Relaxed structures from a DFT study of a Si dangling bond (backed by two C and one N) near the interface of nitrided SiO2 on 4H-SiC(11-20)

They can include metastable forms and reference structures, such as a clean host or a free molecule. Learned potentials proposed many of the starting structures, and made any amorphous part.

A reaction's end (C68H5N12O60Si107, charge +1), relaxed in r2SCAN:
252
Lattice="10.6618 0 0 0 10.0772 0 0.2082 1.0451 27.3764" pbc="T T T"
Si 2.629 0.176 0.595
C 2.719 2.136 0.56
Si 0.944 2.887 0.631
Si 8.01 0.406 0.723
Si 9.945 5.392 0.676
Si 6.191 7.822 0.707
C 6.297 9.695 0.7
Si 6.263 2.859 0.778
Si 4.582 5.292 0.773
Si 0.928 7.848 0.769
N 7.848 2.156 0.908
N 0.87 4.649 0.851
N 6.206 4.612 0.896
N 4.617 7.044 0.907
N 10.003 7.142 0.899
N 0.999 9.611 0.851
C 0.036 2.134 2.131
C 8.928 4.674 2.122
C 3.612 9.665 2.128
Si 0.069 0.245 2.167
Si 5.369 0.27 2.196
C 5.342 2.153 2.244
Si 3.577 2.751 2.197
Si 8.907 2.783 2.171
C 3.577 4.648 2.218
Si 1.814 5.279 2.198
Si 7.159 5.291 2.193
C 1.867 7.16 2.22
C 7.198 7.178 2.152
Si 3.639 7.759 2.204
Si 8.972 7.805 2.177
C 8.956 9.706 2.157
Si 2.714 0.225 3.706
Si 8.063 0.254 3.73
C 2.689 2.124 3.726
C 8.059 2.157 3.75
Si 0.914 2.758 3.717
C 0.929 4.651 3.747
Si 9.816 5.289 3.72
C 9.824 7.19 3.75
Si 6.292 7.804 3.728
C 0.933 9.693 3.741
C 6.28 9.697 3.729
Si 6.266 2.773 3.758
C 6.279 4.667 3.758
Si 4.489 5.28 3.756
C 4.511 7.181 3.766
Si 0.951 7.8 3.75
Si 0.055 0.246 5.278
Si 5.388 0.245 5.267
C 0.045 2.139 5.276
C 5.376 2.14 5.289
Si 3.595 2.757 5.269
Si 8.934 2.768 5.283
C 3.599 4.646 5.29
C 8.933 4.657 5.273
Si 1.821 5.279 5.279
Si 7.159 5.289 5.284
C 1.835 7.176 5.289
C 7.169 7.183 5.277
Si 3.614 7.803 5.286
Si 8.943 7.806 5.28
C 3.608 9.691 5.266
C 8.94 9.694 5.28
C 2.712 2.139 6.821
C 8.043 2.143 6.829
Si 0.936 2.763 6.81
Si 6.266 2.767 6.818
C 0.936 4.651 6.824
C 6.269 4.655 6.827
Si 4.491 5.282 6.819
Si 9.825 5.286 6.81
C 4.498 7.179 6.83
C 9.831 7.18 6.823
Si 0.945 7.802 6.817
Si 6.274 7.804 6.808
C 0.942 9.691 6.83
C 6.272 9.693 6.815
Si 2.717 10.323 6.809
Si 8.049 10.326 6.813
C 7.166 7.18 8.349
Si 8.941 7.801 8.349
Si 5.382 10.325 8.343
C 5.377 2.142 8.357
C 10.71 2.139 8.36
Si 3.601 2.764 8.358
Si 8.934 2.764 8.359
C 3.602 4.653 8.362
C 8.934 4.652 8.358
Si 1.826 5.283 8.352
Si 7.159 5.286 8.353
C 1.834 7.178 8.357
Si 3.61 7.804 8.358
C 3.605 9.694 8.362
C 8.94 9.691 8.365
Si 10.716 10.323 8.365
C 2.709 2.14 9.914
C 8.041 2.139 9.911
Si 0.932 2.76 9.893
Si 6.261 2.768 9.885
C 0.935 4.649 9.897
C 6.27 4.655 9.899
Si 4.494 5.285 9.89
Si 9.822 5.279 9.889
C 4.505 7.182 9.905
C 9.836 7.175 9.89
Si 0.953 7.799 9.886
Si 6.281 7.803 9.877
C 0.943 9.689 9.928
C 6.274 9.692 9.885
Si 2.719 10.322 9.903
Si 8.049 10.325 9.889
C 10.704 2.136 11.443
C 5.378 2.15 11.425
Si 8.922 2.757 11.447
C 8.922 4.647 11.446
C 3.616 4.661 11.435
Si 1.832 5.273 11.421
Si 7.146 5.286 11.431
C 1.845 7.181 11.418
C 7.175 7.184 11.417
Si 3.628 7.801 11.443
Si 8.958 7.793 11.412
Si 5.384 10.328 11.404
Si 3.59 2.771 11.45
C 3.601 9.698 11.46
C 8.947 9.688 11.456
Si 10.722 10.321 11.469
Si 8.024 10.331 12.933
C 2.668 2.148 13.043
C 8.016 2.132 13.037
Si 0.901 2.736 12.996
Si 6.237 2.776 12.977
C 0.931 4.634 12.976
C 6.261 4.66 13.016
Si 4.474 5.29 12.993
Si 9.843 5.273 12.954
C 4.55 7.174 13.015
C 9.891 7.177 12.953
Si 1.006 7.783 12.975
Si 6.312 7.79 12.967
C 6.284 9.692 12.954
Si 2.714 10.343 13.009
C 0.942 9.676 13.09
N 2.01 7.108 14.248
N 10.585 2.015 14.325
N 5.225 2.144 14.265
N 3.491 4.629 14.314
N 7.315 7.124 14.28
Si 1.884 5.37 14.415
Si 8.938 7.71 14.425
N 8.977 9.582 14.418
Si 5.35 10.463 14.38
Si 8.994 2.768 14.529
Si 3.64 2.878 14.48
C 8.993 4.662 14.549
Si 7.223 5.355 14.473
Si 3.592 7.819 14.483
C 3.655 9.688 14.493
Si 10.69 10.37 14.58
H 8.426 9.858 15.243
H 3.151 10.042 15.403
O 6.393 10.123 15.578
O 0.92 5.139 15.731
H 8.425 2.233 15.79
O 6.454 4.913 15.819
O 9.645 7.085 15.756
Si 9.983 5.465 15.937
O 4.187 7.309 15.901
O 3.137 2.524 16.004
O 0.426 9.91 16.099
O 4.143 4.684 17.129
Si 5.727 5.044 17.243
Si 6.377 10.026 17.178
Si 3.319 3.326 17.427
O 9.529 5.024 17.417
Si 4.627 7.586 17.43
O 5.125 9.117 17.6
O 7.785 9.368 17.568
Si 0.537 9.984 17.75
O 6.378 1.425 17.767
O 5.837 6.565 17.764
O 0.378 1.456 18.129
O 1.88 3.584 18.082
O 6.393 3.998 18.266
O 1.964 9.448 18.271
O 4.2 2.509 18.522
O 3.409 7.335 18.453
O 10.074 9.143 18.565
Si 5.807 2.568 18.736
Si 0.936 2.668 19.032
Si 9.859 5.018 19.007
Si 8.521 9.283 19.014
O 0.414 6.052 19.307
Si 2.746 8.508 19.351
O 10.311 3.537 19.466
O 7.87 8.015 19.765
O 8.595 5.492 19.906
O 8.253 10.59 19.936
O 3.959 9.296 20.06
O 6.292 2.316 20.234
O 1.813 2.147 20.274
O 1.769 7.916 20.494
Si 0.641 6.795 20.738
Si 8.41 6.869 20.767
Si 7.202 1.199 20.978
O 9.879 7.418 21.213
Si 4.562 9.768 21.484
O 6.149 10.133 21.462
O 3.747 1.034 21.827
Si 2.35 1.827 21.754
O 1.018 5.715 21.886
O 7.443 6.636 22.026
O 8.057 1.961 22.12
O 1.176 0.963 22.469
O 4.294 8.577 22.538
O 2.647 3.163 22.621
O 9.684 4.111 22.64
O 7.004 4.222 22.927
Si 8.326 3.28 23.039
Si 0.177 5.156 23.161
Si 6.831 5.796 23.291
O 5.295 6.302 23.557
Si 4.933 7.878 23.847
O 10.171 6.369 23.964
O 6.386 8.532 24.054
Si 1.017 10.842 24.069
Si 2.315 3.393 24.19
O 1.21 4.554 24.236
O 10.127 10.721 24.43
O 1.906 9.589 24.524
O 8.58 2.792 24.569
O 7.686 5.985 24.662
O 1.639 2.064 24.813
O 8.881 8.263 25.043
O 7.553 10.528 25.012
O 3.602 3.744 25.084
Si 9.092 6.664 25.11
O 4.003 8.221 25.139
Si 8.889 1.335 25.191
Si 7.426 8.938 25.194
Si 2.846 9.174 25.77
Si 4.041 3.997 26.614
O 9.533 6.128 26.575
O 6.902 8.401 26.621
O 3.389 10.494 26.614
O 9.167 1.319 26.778
O 5.593 3.478 26.828
H 0.405 3.62 26.776
O 4.108 5.625 26.841
O 1.883 8.371 26.796
H 5.966 11.088 27.186

A reaction's end (C68H5N12O60Si107, charge +1), relaxed in r2SCAN:
252
Lattice="10.6618 0 0 0 10.0772 0 0.2082 1.0451 27.3764" pbc="T T T"
Si 2.632 0.172 0.599
C 2.722 2.132 0.559
Si 0.947 2.883 0.634
Si 8.012 0.402 0.726
Si 9.949 5.388 0.68
Si 6.193 7.819 0.71
C 6.3 9.691 0.699
Si 6.267 2.855 0.779
N 0.874 4.646 0.85
Si 4.585 5.288 0.774
Si 0.93 7.844 0.773
N 1.002 9.607 0.848
N 7.853 2.152 0.904
N 6.21 4.608 0.893
N 4.619 7.041 0.904
N 10.005 7.138 0.897
C 0.04 2.13 2.131
C 8.932 4.67 2.121
C 3.616 9.661 2.127
Si 0.073 0.242 2.168
Si 5.373 0.266 2.197
C 5.346 2.149 2.242
Si 3.581 2.747 2.199
Si 8.911 2.779 2.172
C 3.58 4.644 2.217
Si 1.817 5.275 2.2
Si 7.162 5.287 2.194
C 1.871 7.156 2.22
C 7.201 7.174 2.15
Si 3.642 7.755 2.206
Si 8.976 7.801 2.178
C 8.96 9.703 2.155
Si 2.717 0.221 3.708
Si 8.067 0.251 3.731
C 2.692 2.121 3.725
C 8.062 2.154 3.748
Si 0.917 2.755 3.719
C 0.932 4.647 3.746
Si 9.819 5.286 3.722
C 9.827 7.186 3.748
Si 6.295 7.801 3.73
C 0.936 9.689 3.739
C 6.284 9.694 3.726
Si 6.27 2.77 3.759
C 6.283 4.663 3.757
Si 4.492 5.277 3.758
C 4.514 7.178 3.765
Si 0.954 7.797 3.752
Si 0.058 0.243 5.279
Si 5.392 0.242 5.267
C 0.049 2.136 5.275
C 5.38 2.137 5.287
Si 3.598 2.754 5.27
Si 8.937 2.765 5.285
C 3.602 4.644 5.289
C 8.937 4.654 5.272
Si 1.825 5.276 5.281
Si 7.162 5.286 5.286
C 1.839 7.173 5.288
C 7.173 7.18 5.275
Si 3.617 7.8 5.287
Si 8.947 7.803 5.282
C 3.612 9.688 5.263
C 8.943 9.692 5.276
C 2.715 2.136 6.819
C 8.047 2.14 6.828
Si 0.939 2.76 6.812
Si 6.269 2.764 6.819
C 0.94 4.648 6.823
C 6.273 4.653 6.826
Si 4.495 5.28 6.821
Si 9.829 5.283 6.812
C 4.502 7.176 6.828
C 9.834 7.177 6.821
Si 0.949 7.8 6.818
Si 6.278 7.802 6.809
C 0.946 9.689 6.826
C 6.276 9.69 6.811
Si 2.721 10.32 6.809
Si 8.053 10.323 6.813
C 7.17 7.178 8.347
Si 5.387 10.323 8.341
C 5.38 2.14 8.355
C 10.713 2.136 8.359
Si 3.604 2.763 8.357
Si 8.937 2.761 8.362
C 8.938 4.65 8.358
C 3.606 4.651 8.362
Si 1.829 5.281 8.354
Si 7.164 5.285 8.354
C 1.838 7.176 8.355
Si 3.613 7.802 8.359
Si 8.946 7.8 8.351
C 3.609 9.692 8.357
C 8.944 9.69 8.358
Si 10.72 10.32 8.365
C 2.712 2.138 9.91
C 8.043 2.138 9.911
Si 0.933 2.757 9.897
Si 6.266 2.767 9.884
C 0.938 4.646 9.897
C 6.273 4.655 9.898
Si 4.498 5.285 9.89
Si 9.824 5.278 9.892
C 4.51 7.181 9.905
C 9.839 7.173 9.89
Si 0.956 7.797 9.886
Si 6.287 7.803 9.878
C 0.947 9.687 9.922
C 6.279 9.691 9.877
Si 2.723 10.319 9.9
Si 8.056 10.321 9.892
C 10.705 2.132 11.444
C 5.382 2.151 11.424
Si 3.592 2.77 11.443
C 8.925 4.643 11.447
C 3.62 4.661 11.435
Si 1.833 5.271 11.422
Si 7.152 5.289 11.429
C 1.849 7.178 11.417
C 7.179 7.185 11.416
Si 3.63 7.803 11.442
Si 8.966 7.801 11.419
C 8.942 9.693 11.441
Si 5.398 10.326 11.398
Si 8.923 2.75 11.453
C 3.612 9.699 11.453
Si 10.719 10.311 11.467
C 6.295 9.694 12.944
C 2.666 2.147 13.032
C 8.017 2.127 13.045
Si 0.891 2.727 13.005
Si 6.251 2.777 12.97
C 0.932 4.629 12.979
C 6.266 4.665 13.018
Si 4.481 5.295 12.99
Si 9.847 5.286 12.951
C 4.554 7.177 13.02
C 9.889 7.172 12.961
Si 0.998 7.791 12.97
Si 6.32 7.798 12.967
Si 2.704 10.341 12.992
Si 8.075 10.297 13.001
C 0.951 9.68 13.079
N 2.015 7.111 14.248
N 10.57 2.009 14.336
N 5.232 2.147 14.267
N 3.497 4.632 14.318
N 7.32 7.144 14.283
Si 5.336 10.461 14.334
Si 3.64 2.879 14.445
Si 1.882 5.374 14.408
Si 8.941 7.815 14.434
N 9.008 9.582 14.357
Si 8.997 2.777 14.51
Si 7.243 5.385 14.454
Si 3.587 7.83 14.473
C 3.65 9.695 14.478
C 8.997 4.669 14.55
Si 10.602 10.328 14.559
H 3.139 10.057 15.38
O 6.36 10.123 15.559
O 0.924 5.154 15.735
H 8.397 2.291 15.808
O 6.473 4.927 15.817
O 9.637 7.108 15.757
Si 9.984 5.498 15.919
O 4.186 7.371 15.926
O 3.132 2.52 15.974
O 0.449 9.902 16.083
H 7.207 1.965 16.996
Si 6.433 9.932 17.107
O 4.164 4.672 17.157
Si 5.733 5.087 17.217
Si 3.334 3.303 17.381
O 9.545 5.035 17.413
Si 4.621 7.623 17.45
O 6.555 1.531 17.6
O 7.823 9.385 17.595
O 5.164 9.162 17.671
Si 0.55 9.975 17.712
O 5.835 6.596 17.767
O 0.377 1.443 18.135
O 1.937 3.549 18.107
O 6.423 4.031 18.253
O 1.98 9.462 18.27
O 4.276 2.413 18.406
O 3.429 7.363 18.491
O 10.111 9.123 18.569
Si 5.826 2.628 18.725
Si 0.961 2.642 19.035
Si 9.893 5.019 18.994
Si 8.572 9.247 19.033
O 0.44 6.056 19.312
Si 2.737 8.536 19.37
O 10.349 3.537 19.457
O 7.888 7.983 19.753
O 8.625 5.467 19.908
O 8.285 10.555 19.952
O 3.946 9.334 20.08
O 6.321 2.227 20.158
O 1.846 2.12 20.275
O 1.768 7.933 20.511
Si 0.653 6.796 20.748
Si 8.424 6.841 20.769
Si 7.231 1.154 20.991
O 9.884 7.411 21.216
Si 4.562 9.771 21.509
O 6.158 10.118 21.474
Si 2.362 1.821 21.77
O 3.775 1.051 21.864
O 1.029 5.715 21.893
O 7.442 6.62 22.015
O 8.057 1.972 22.101
O 1.19 0.949 22.471
O 4.295 8.568 22.544
O 2.639 3.168 22.623
O 9.688 4.113 22.637
O 7.004 4.216 22.918
Si 8.332 3.283 23.041
Si 0.183 5.156 23.167
Si 6.833 5.79 23.293
O 5.297 6.293 23.554
Si 4.935 7.868 23.857
O 10.174 6.37 23.961
O 6.39 8.52 24.051
Si 1.023 10.833 24.074
Si 2.316 3.392 24.199
O 1.209 4.55 24.244
O 10.129 10.72 24.42
O 1.912 9.58 24.526
O 8.582 2.783 24.561
O 7.695 5.975 24.656
O 1.643 2.058 24.811
O 8.881 8.259 25.038
O 7.556 10.522 24.992
O 3.607 3.741 25.084
Si 9.098 6.661 25.114
O 4.005 8.213 25.142
Si 8.891 1.327 25.19
Si 7.426 8.934 25.195
Si 2.849 9.168 25.779
Si 4.045 3.993 26.619
O 9.538 6.123 26.573
O 6.902 8.401 26.618
O 3.392 10.49 26.612
O 9.165 1.309 26.773
O 5.598 3.475 26.825
H 0.411 3.616 26.776
O 4.113 5.622 26.839
O 1.883 8.364 26.796
H 5.968 11.084 27.185

A reaction's end (C68H5N12O60Si107, charge +1), relaxed in r2SCAN:
252
Lattice="10.6618 0 0 0 10.0772 0 0.2082 1.0451 27.3764" pbc="T T T"
Si 2.634 0.174 0.595
C 2.724 2.134 0.559
Si 0.949 2.885 0.631
Si 8.015 0.403 0.724
Si 9.951 5.39 0.676
Si 6.196 7.82 0.707
C 6.302 9.693 0.7
Si 6.268 2.857 0.777
Si 4.587 5.29 0.772
Si 0.933 7.846 0.769
N 7.854 2.154 0.908
N 0.876 4.647 0.852
N 6.212 4.61 0.896
N 4.623 7.042 0.906
N 10.008 7.14 0.899
N 1.005 9.609 0.851
C 0.042 2.132 2.132
C 8.934 4.672 2.122
C 3.618 9.664 2.128
Si 0.074 0.244 2.167
Si 5.375 0.268 2.196
C 5.348 2.151 2.244
Si 3.583 2.749 2.197
Si 8.912 2.782 2.171
C 3.582 4.646 2.217
Si 1.819 5.278 2.198
Si 7.165 5.289 2.193
C 1.873 7.158 2.22
C 7.203 7.176 2.152
Si 3.644 7.758 2.204
Si 8.978 7.804 2.177
C 8.962 9.705 2.158
Si 2.719 0.223 3.706
Si 8.069 0.253 3.73
C 2.695 2.123 3.727
Si 0.919 2.757 3.717
C 0.934 4.649 3.748
Si 9.822 5.288 3.72
C 9.829 7.189 3.75
Si 6.297 7.803 3.728
C 0.938 9.691 3.741
C 6.286 9.696 3.729
C 8.064 2.156 3.751
Si 6.271 2.772 3.758
C 6.285 4.665 3.758
Si 4.494 5.279 3.756
C 4.516 7.18 3.766
Si 0.956 7.799 3.751
Si 0.06 0.245 5.278
Si 5.394 0.244 5.268
C 0.051 2.138 5.277
C 5.382 2.139 5.29
Si 3.6 2.756 5.269
Si 8.94 2.767 5.284
C 3.604 4.646 5.29
C 8.939 4.656 5.274
Si 1.827 5.278 5.279
Si 7.164 5.289 5.284
C 1.841 7.176 5.289
C 7.174 7.183 5.277
Si 3.619 7.802 5.286
Si 8.949 7.805 5.281
C 3.614 9.691 5.266
C 8.945 9.694 5.279
C 2.718 2.138 6.822
C 8.049 2.142 6.831
Si 0.942 2.762 6.811
Si 6.271 2.767 6.818
C 0.942 4.651 6.825
C 6.274 4.655 6.828
Si 4.497 5.282 6.819
Si 9.831 5.286 6.81
C 4.504 7.179 6.83
C 9.836 7.18 6.824
Si 0.951 7.802 6.817
Si 6.28 7.805 6.808
C 0.948 9.691 6.829
C 6.278 9.693 6.815
Si 2.723 10.322 6.81
Si 8.055 10.324 6.813
Si 5.389 10.325 8.345
C 5.383 2.142 8.358
C 10.716 2.138 8.362
Si 3.606 2.765 8.358
Si 8.941 2.764 8.358
C 3.608 4.653 8.363
C 8.939 4.652 8.359
Si 1.832 5.284 8.352
Si 7.164 5.288 8.354
C 1.84 7.178 8.357
C 7.171 7.18 8.35
Si 3.616 7.804 8.359
Si 8.947 7.803 8.35
C 3.611 9.694 8.362
C 8.946 9.692 8.362
Si 10.722 10.321 8.366
C 2.716 2.14 9.916
C 8.043 2.137 9.913
Si 0.94 2.76 9.894
Si 6.264 2.77 9.885
C 0.94 4.648 9.899
C 6.275 4.657 9.9
Si 4.499 5.288 9.89
Si 9.828 5.283 9.887
C 4.511 7.184 9.906
C 9.841 7.176 9.893
Si 0.958 7.8 9.887
Si 6.287 7.805 9.88
C 0.95 9.69 9.926
C 6.28 9.694 9.885
Si 2.727 10.321 9.905
Si 8.057 10.318 9.894
C 10.711 2.133 11.449
C 5.386 2.152 11.426
Si 3.596 2.771 11.45
Si 8.936 2.758 11.427
C 8.926 4.646 11.448
C 3.621 4.662 11.436
Si 1.839 5.277 11.419
Si 7.148 5.294 11.432
C 1.85 7.182 11.419
C 7.18 7.188 11.42
Si 3.633 7.805 11.444
Si 8.965 7.802 11.421
C 8.945 9.696 11.446
Si 5.4 10.326 11.412
C 3.614 9.702 11.461
Si 10.725 10.309 11.471
Si 9.858 5.302 12.937
C 2.678 2.147 13.047
Si 0.925 2.737 12.991
Si 6.226 2.785 12.978
C 0.936 4.634 12.98
C 6.265 4.667 13.019
Si 4.476 5.298 12.994
C 4.554 7.178 13.015
C 9.887 7.178 12.968
Si 1.003 7.792 12.975
Si 6.317 7.8 12.973
C 6.296 9.698 12.961
Si 2.717 10.337 13.011
Si 8.073 10.277 13.007
C 8.003 2.118 13.055
C 0.954 9.684 13.085
N 2.015 7.113 14.245
N 10.567 2.015 14.343
N 5.228 2.152 14.267
Si 9.083 2.857 14.312
N 3.494 4.632 14.315
N 7.32 7.138 14.283
Si 1.891 5.38 14.416
Si 8.932 7.813 14.449
N 9.008 9.582 14.362
Si 5.354 10.462 14.384
Si 3.644 2.882 14.483
Si 7.214 5.387 14.471
Si 3.596 7.823 14.483
C 3.659 9.69 14.494
C 8.992 4.67 14.561
Si 10.604 10.307 14.569
H 3.147 10.044 15.4
O 6.377 10.165 15.594
O 0.923 5.151 15.731
O 6.478 4.91 15.826
O 9.636 7.099 15.758
H 8.131 1.938 15.89
Si 9.995 5.501 15.942
O 4.19 7.298 15.897
O 3.137 2.522 16.003
O 0.443 9.907 16.084
H 8.493 2.514 16.244
O 4.152 4.672 17.129
Si 5.733 5.039 17.245
Si 6.383 10.009 17.181
Si 3.325 3.316 17.429
O 9.531 5.014 17.408
Si 4.625 7.581 17.428
O 5.118 9.111 17.596
O 7.769 9.336 17.593
Si 0.532 9.974 17.73
O 6.401 1.409 17.789
O 5.834 6.558 17.77
O 0.369 1.451 18.113
O 1.886 3.573 18.085
O 6.405 3.982 18.256
O 1.958 9.447 18.271
O 3.402 7.329 18.446
O 4.209 2.497 18.521
O 10.073 9.14 18.564
Si 5.814 2.556 18.743
Si 0.934 2.654 19.025
Si 9.861 5.013 19.004
Si 8.521 9.274 19.023
O 0.419 6.041 19.304
Si 2.742 8.503 19.344
O 10.307 3.526 19.452
O 7.876 8.012 19.791
O 8.598 5.486 19.901
O 8.261 10.586 19.943
O 3.958 9.286 20.056
O 6.298 2.318 20.243
O 1.806 2.133 20.271
O 1.773 7.905 20.492
Si 0.649 6.782 20.738
Si 8.417 6.857 20.776
Si 7.206 1.192 20.982
O 9.888 7.399 21.22
Si 4.562 9.759 21.48
O 6.148 10.127 21.457
O 3.745 1.024 21.822
Si 2.349 1.817 21.751
O 1.026 5.698 21.883
O 7.452 6.618 22.034
O 8.059 1.95 22.129
O 1.176 0.955 22.47
O 4.298 8.568 22.537
O 2.649 3.153 22.617
O 9.684 4.104 22.636
O 7.004 4.209 22.938
Si 8.329 3.271 23.044
Si 0.18 5.145 23.159
Si 6.834 5.785 23.299
O 5.3 6.295 23.562
Si 4.939 7.873 23.847
O 10.176 6.359 23.962
O 6.393 8.527 24.052
Si 1.023 10.834 24.07
Si 2.32 3.385 24.188
O 1.212 4.542 24.235
O 10.135 10.712 24.436
O 1.915 9.581 24.522
O 8.591 2.786 24.573
O 7.691 5.975 24.669
O 1.649 2.054 24.813
O 8.886 8.255 25.041
O 7.561 10.522 25.012
O 3.606 3.74 25.082
Si 9.099 6.656 25.11
O 4.012 8.218 25.14
Si 8.897 1.328 25.194
Si 7.432 8.932 25.193
Si 2.854 9.17 25.771
Si 4.046 3.994 26.612
O 9.541 6.124 26.575
O 6.908 8.398 26.621
O 3.395 10.491 26.614
O 9.173 1.313 26.781
O 5.598 3.476 26.827
H 0.41 3.618 26.776
O 4.113 5.623 26.841
O 1.889 8.368 26.796
H 5.972 11.086 27.185
